Relaxed structures: I4/mmm In(001) on C2/m Nb6C5(021)

7 cells of In(001) on 2 of Nb6C5(021), with [120] along [1-12]; the film is strained by +5.0% and −4.6% in the plane and −0.3% along its normal. The learned potential PET-MAD placed the film on the substrate, for up to three pairs of terminations. DFT then relaxed up to 6 Å on each side of the interface, with the rest of the substrate held and the rest of the film rigid, and the same atoms of each slab alone.

The interface (C40In35Nb48), relaxed in r2SCAN+rVV10:
123
Lattice="-0.8968 6.997 0 -10.9558 0 0 0 0 38.4" pbc="T T F"
Nb -10.761 5.594 6.994
Nb -5.283 5.594 6.994
C -9.921 3.77 7.18
C -4.443 3.77 7.18
Nb -9.099 1.804 7.581
Nb -3.621 1.804 7.581
C -9.131 6.654 7.594
C -3.653 6.654 7.594
Nb -8.201 4.66 8.113
Nb -2.723 4.66 8.113
C -7.329 2.627 8.22
C -1.851 2.627 8.22
Nb -6.534 0.567 8.624
Nb -1.056 0.567 8.624
C -6.358 5.586 8.804
C -0.88 5.586 8.804
Nb -11.096 3.508 9.085
Nb -5.619 3.508 9.085
C -10.064 1.562 9.414
C -4.586 1.562 9.414
Nb -10.096 6.586 9.729
Nb -4.618 6.586 9.729
Nb -8.185 2.462 10.395
Nb -2.707 2.462 10.395
C -7.317 0.493 10.572
C -1.839 0.493 10.572
Nb -7.223 5.503 10.905
Nb -1.745 5.503 10.905
C -6.392 3.455 11.162
C -0.914 3.455 11.162
Nb -10.92 1.477 11.375
Nb -5.442 1.477 11.375
C -10.966 6.409 11.76
C -5.488 6.409 11.76
Nb -10.092 4.349 12.12
Nb -4.614 4.349 12.12
C -9.138 2.368 12.348
C -3.66 2.368 12.348
Nb -8.329 0.311 12.576
Nb -2.851 0.311 12.576
C -8.217 5.342 12.918
C -2.739 5.342 12.918
Nb -7.353 3.401 13.151
Nb -1.875 3.401 13.151
Nb -6.342 6.22 13.841
Nb -0.864 6.22 13.841
C -10.956 4.279 14.074
C -5.478 4.279 14.074
Nb -9.947 2.313 14.417
Nb -4.469 2.313 14.417
C -9.138 0.255 14.645
C -3.66 0.255 14.645
Nb -9.077 5.279 14.866
Nb -3.607 5.277 14.861
C -2.742 3.214 15.243
C -8.219 3.215 15.251
Nb -7.363 1.139 15.634
Nb -1.881 1.141 15.618
C -7.307 6.168 15.828
C -1.827 6.164 15.82
Nb -6.49 4.105 16.075
Nb -1.01 4.1 16.067
C -10.972 2.129 16.4
C -5.493 2.133 16.392
Nb -10.1 0.189 16.603
Nb -4.625 0.187 16.602
Nb -9.096 3.018 17.305
Nb -3.609 3.019 17.297
C -8.225 1.071 17.592
C -2.747 1.079 17.573
Nb -8.072 6.113 17.919
Nb -2.609 6.107 17.867
C -1.843 4.04 18.159
C -7.313 4.052 18.188
Nb -6.293 2.089 18.388
Nb -0.825 2.075 18.38
C -11.848 6.975 18.74
C -6.354 6.988 18.727
Nb -5.486 4.973 19.013
Nb -11.026 4.956 19.053
C -10.025 2.944 19.337
C -4.553 2.988 19.334
Nb -9.18 0.828 19.465
Nb -3.729 0.853 19.459
C -9.203 5.89 19.839
C -3.736 5.899 19.863
Nb -8.389 4.012 20.067
Nb -2.894 4.02 20.067
In -2.037 6.96 21.023
In -6.7 1.795 21.406
In -11.219 3.126 21.429
In -6.087 5.179 21.9
In -9.062 6.25 22.111
In -3.774 1.801 22.309
In -2.532 4.545 23.011
In -10.333 0.883 23.318
In -8.679 3.402 23.272
In -4.441 6.275 24.245
In -5.774 3.081 24.266
In -10.961 5.089 24.488
In -7.364 6.972 24.498
In -1.839 1.959 24.682
In -0.685 0.025 26.813
In -3.944 1.025 26.813
In -7.202 2.024 26.813
In -10.46 3.024 26.813
In -2.763 4.023 26.813
In -6.021 5.023 26.813
In -9.28 6.023 26.813
In -6.165 0.018 29.139
In -9.423 1.018 29.139
In -1.726 2.018 29.139
In -4.984 3.017 29.139
In -8.242 4.017 29.139
In -11.501 5.016 29.139
In -3.803 6.016 29.139
In -0.687 0.02 31.501
In -3.945 1.02 31.501
In -7.204 2.019 31.501
In -10.462 3.019 31.501
In -2.764 4.019 31.501
In -6.023 5.018 31.501
In -9.281 6.018 31.501

The strained slab of I4/mmm In(001) alone (In35), relaxed in r2SCAN+rVV10:
35
Lattice="-0.8968 6.997 0 -10.9558 0 0 0 0 22.4" pbc="T T F"
In -0.699 0.077 6.471
In -3.958 1.076 6.471
In -7.216 2.076 6.471
In -10.474 3.075 6.471
In -2.777 4.075 6.471
In -6.035 5.074 6.471
In -9.294 6.074 6.471
In -6.177 0.077 8.812
In -9.435 1.077 8.812
In -1.738 2.076 8.812
In -4.996 3.076 8.812
In -8.255 4.076 8.812
In -11.513 5.075 8.812
In -3.815 6.075 8.812
In -0.697 0.079 11.2
In -3.955 1.078 11.2
In -7.214 2.078 11.2
In -10.472 3.077 11.2
In -2.775 4.077 11.2
In -6.033 5.077 11.2
In -9.291 6.076 11.2
In -6.176 0.072 13.527
In -9.435 1.072 13.527
In -1.737 2.071 13.527
In -4.996 3.071 13.527
In -8.254 4.07 13.527
In -11.512 5.07 13.527
In -3.815 6.07 13.527
In -0.699 0.074 15.889
In -3.957 1.074 15.889
In -7.215 2.073 15.889
In -10.474 3.073 15.889
In -2.776 4.072 15.889
In -6.035 5.072 15.889
In -9.293 6.071 15.889

The interface (C40In35Nb48), relaxed in r2SCAN+rVV10:
123
Lattice="-0.8968 6.997 0 -10.9558 0 0 0 0 38.4" pbc="T T F"
C -7.077 4.611 6.791
C -1.599 4.611 6.791
Nb -6.302 2.847 7.115
Nb -0.824 2.847 7.115
Nb -10.917 5.625 7.724
Nb -5.439 5.625 7.724
C -10.052 3.679 7.807
C -4.574 3.679 7.807
Nb -9.142 1.721 8.348
Nb -3.664 1.721 8.348
C -9.14 6.708 8.333
C -3.663 6.708 8.333
Nb -8.21 4.697 8.523
Nb -2.732 4.697 8.523
C -7.318 2.643 8.979
C -1.84 2.643 8.979
Nb -6.511 0.549 9.364
Nb -1.033 0.549 9.364
C -6.406 5.578 9.574
C -0.928 5.578 9.574
Nb -11.077 3.539 9.917
Nb -5.599 3.539 9.917
C -10.05 1.56 10.198
C -4.572 1.56 10.198
Nb -10.093 6.593 10.484
Nb -4.615 6.593 10.484
Nb -8.17 2.45 11.118
Nb -2.692 2.45 11.118
C -7.319 0.49 11.331
C -1.841 0.49 11.331
Nb -7.213 5.52 11.668
Nb -1.735 5.52 11.668
C -6.409 3.458 11.937
C -0.931 3.458 11.937
Nb -10.918 1.473 12.144
Nb -5.44 1.473 12.144
C -10.956 6.414 12.512
C -5.478 6.414 12.512
Nb -10.092 4.349 12.879
Nb -4.614 4.349 12.879
C -9.138 2.368 13.106
C -3.66 2.368 13.106
Nb -8.329 0.311 13.334
Nb -2.851 0.311 13.334
C -8.217 5.342 13.677
C -2.739 5.342 13.677
Nb -7.353 3.401 13.91
Nb -1.875 3.401 13.91
Nb -6.342 6.22 14.6
Nb -0.864 6.22 14.6
C -10.956 4.279 14.833
C -5.478 4.279 14.833
Nb -9.939 2.319 15.175
Nb -4.459 2.317 15.189
C -9.142 0.247 15.402
C -3.662 0.254 15.411
Nb -9.081 5.272 15.634
Nb -3.605 5.276 15.633
C -8.209 3.205 15.995
C -2.736 3.209 16.011
Nb -7.366 1.138 16.375
Nb -1.893 1.147 16.395
C -7.29 6.168 16.595
C -1.82 6.172 16.594
Nb -6.457 4.087 16.788
Nb -0.987 4.093 16.794
C -10.966 2.124 17.157
C -5.493 2.112 17.172
Nb -10.085 0.191 17.387
Nb -4.595 0.178 17.408
Nb -9.092 3.067 18.05
Nb -3.604 3.077 18.096
C -8.246 1.068 18.331
C -2.757 1.077 18.376
Nb -8.065 6.058 18.591
Nb -2.567 6.077 18.612
C -7.3 4.033 18.926
C -1.817 4.054 18.945
Nb -6.392 2.038 19.096
Nb -0.892 2.06 19.118
C -6.351 6.928 19.485
C -11.833 6.969 19.497
Nb -11.039 4.876 19.742
Nb -5.605 4.846 19.819
C -10.085 2.923 20.054
C -4.62 2.921 20.053
Nb -9.25 0.971 20.22
Nb -3.81 0.999 20.251
In -8.366 4.009 21.232
In -6.647 0.024 21.616
In -3.071 5.773 21.63
In -1.695 2.573 22.005
In -4.903 3.389 22.322
In -11.085 5.856 22.472
In -8.954 1.635 23.114
In -4.114 0.654 23.32
In -6.446 5.29 24.319
In -1.254 0.136 24.429
In -10.925 3.234 24.457
In -2.924 4.005 24.629
In -6.529 2.169 24.683
In -9.343 5.957 24.819
In -6.025 0.031 26.995
In -9.284 1.03 26.995
In -1.586 2.03 26.995
In -4.845 3.029 26.995
In -8.103 4.029 26.995
In -11.361 5.029 26.995
In -3.664 6.028 26.995
In -0.549 0.024 29.322
In -3.807 1.024 29.322
In -7.066 2.023 29.322
In -10.324 3.023 29.322
In -2.627 4.022 29.322
In -5.885 5.022 29.322
In -9.143 6.022 29.322
In -6.027 0.026 31.684
In -9.285 1.026 31.684
In -1.588 2.025 31.684
In -4.846 3.025 31.684
In -8.105 4.024 31.684
In -11.363 5.024 31.684
In -3.665 6.024 31.684

The interface (C40In35Nb48), relaxed in r2SCAN+rVV10:
123
Lattice="-0.8968 6.997 0 -10.9558 0 0 0 0 38.4" pbc="T T F"
Nb -6.242 4.841 7.052
Nb -0.764 4.841 7.052
C -10.903 2.967 7.18
C -5.425 2.967 7.18
Nb -10.083 0.995 7.645
Nb -4.605 0.995 7.645
C -10.087 5.892 7.662
C -4.609 5.892 7.662
Nb -9.21 3.814 8.185
Nb -3.733 3.814 8.185
C -8.304 1.79 8.264
C -2.826 1.79 8.264
Nb -8.399 6.779 8.633
Nb -2.921 6.779 8.633
C -7.298 4.778 8.86
C -1.821 4.778 8.86
Nb -6.509 2.748 9.138
Nb -1.031 2.748 9.138
Nb -10.954 5.673 9.846
Nb -5.476 5.673 9.846
C -10.072 3.725 10.069
C -4.594 3.725 10.069
Nb -9.099 1.745 10.442
Nb -3.621 1.745 10.442
C -9.133 6.673 10.616
C -3.655 6.673 10.616
Nb -8.16 4.69 10.864
Nb -2.682 4.69 10.864
C -7.327 2.633 11.229
C -1.849 2.633 11.229
Nb -6.459 0.58 11.587
Nb -0.981 0.58 11.587
C -6.404 5.587 11.825
C -0.926 5.587 11.825
Nb -11.06 3.528 12.043
Nb -5.582 3.528 12.043
C -10.059 1.552 12.396
C -4.581 1.552 12.396
Nb -10.092 6.608 12.629
Nb -4.614 6.608 12.629
Nb -8.184 2.43 13.319
Nb -2.706 2.43 13.319
C -7.32 0.489 13.552
C -1.842 0.489 13.552
Nb -7.208 5.52 13.894
Nb -1.73 5.52 13.894
C -6.399 3.462 14.122
C -0.921 3.462 14.122
Nb -10.923 1.481 14.35
Nb -5.445 1.481 14.35
C -10.956 6.414 14.717
C -5.478 6.414 14.717
Nb -10.089 4.344 15.095
Nb -4.612 4.343 15.101
C -9.135 2.374 15.292
C -3.661 2.371 15.299
Nb -8.332 0.312 15.549
Nb -2.855 0.315 15.555
C -8.218 5.333 15.878
C -2.742 5.333 15.879
Nb -7.358 3.386 16.124
Nb -1.885 3.384 16.124
Nb -6.338 6.223 16.778
Nb -0.865 6.223 16.765
C -10.955 4.285 17.041
C -5.479 4.284 17.055
Nb -9.929 2.324 17.339
Nb -4.45 2.323 17.351
C -9.134 0.268 17.624
C -3.655 0.27 17.645
Nb -9.027 5.29 17.855
Nb -3.553 5.294 17.858
C -8.22 3.218 18.253
C -2.745 3.225 18.263
Nb -7.325 1.19 18.567
Nb -1.855 1.199 18.611
C -7.277 6.182 18.789
C -1.797 6.18 18.775
Nb -0.92 4.111 18.936
Nb -6.414 4.113 18.96
C -10.945 2.151 19.353
C -5.463 2.15 19.358
Nb -10.111 0.209 19.513
Nb -4.629 0.209 19.542
Nb -9.2 2.984 20.211
Nb -3.732 3.021 20.211
C -8.325 1.105 20.443
C -2.824 1.207 20.503
In -2.851 5.848 20.939
In -8.418 5.934 20.952
In -6.593 2.113 21.629
In -0.82 1.796 21.766
In -11.095 4.904 21.831
In -5.663 5.029 21.909
In -3.985 0.85 22.732
In -9.137 3.033 23.41
In -9.455 0.011 23.891
In -4.03 3.689 23.902
In -2.45 6.798 24.11
In -7.588 5.523 24.188
In -1.153 3.592 24.33
In -6.517 1.635 24.598
In -8.67 0.535 26.757
In -0.973 1.535 26.757
In -4.231 2.535 26.757
In -7.49 3.534 26.757
In -10.748 4.534 26.757
In -3.051 5.533 26.757
In -6.309 6.533 26.757
In -3.194 0.529 29.084
In -6.452 1.529 29.084
In -9.711 2.528 29.084
In -2.013 3.528 29.084
In -5.272 4.527 29.084
In -8.53 5.527 29.084
In -11.788 6.526 29.084
In -8.672 0.531 31.445
In -0.975 1.53 31.445
In -4.233 2.53 31.445
In -7.491 3.53 31.445
In -10.75 4.529 31.445
In -3.052 5.529 31.445
In -6.311 6.528 31.445
